Relaxed structures: NiAl3 with Sb on 12 of 24 Al sites

The cell and atoms relaxed within their starting symmetry. The learned potential PET-MAD chose the sites of any additives.

The crystal (Al12Ni8Sb12), relaxed in r2SCAN:
32
Lattice="8.5823 0.9132 -0.1396 -1.7364 9.3616 -0.2694 -3.5914 -5.4945 7.7316" pbc="T T T"
Al 4.854 8.602 -0.329
Al 5.496 6.047 -0.122
Al -0.205 6.513 0.162
Al 4.896 3.311 0.337
Ni 2.705 3.088 1.408
Sb 0.053 -0.021 1.466
Ni -2.137 6.79 1.566
Ni 6.804 2.654 1.706
Sb 3.69 5.408 1.842
Ni 1.678 6.956 1.786
Sb 4.759 -0.224 2.002
Sb -1.493 4.276 2.434
Al 1.179 4.769 2.749
Al 4.479 2.468 2.877
Sb 1.412 1.973 3.244
Al 1.434 -1.968 3.333
Sb -1.756 -2.171 4.022
Sb -1.591 1.343 4.348
Al 3.905 -1.85 4.362
Al -3.396 4.166 4.381
Sb 3.324 0.931 5.213
Sb 2.606 4.509 5.362
Ni -3.705 2.027 5.47
Sb 1.369 -3.626 5.695
Ni 5.688 -2.615 5.742
Ni 0.608 1.484 5.729
Ni 1.994 -1.151 5.844
Al -0.348 -0.709 5.899
Al -1.47 2.146 7.099
Al 3.796 -2.29 7.174
Sb -2.479 -1.449 7.443
Sb -1.185 -4.538 7.592
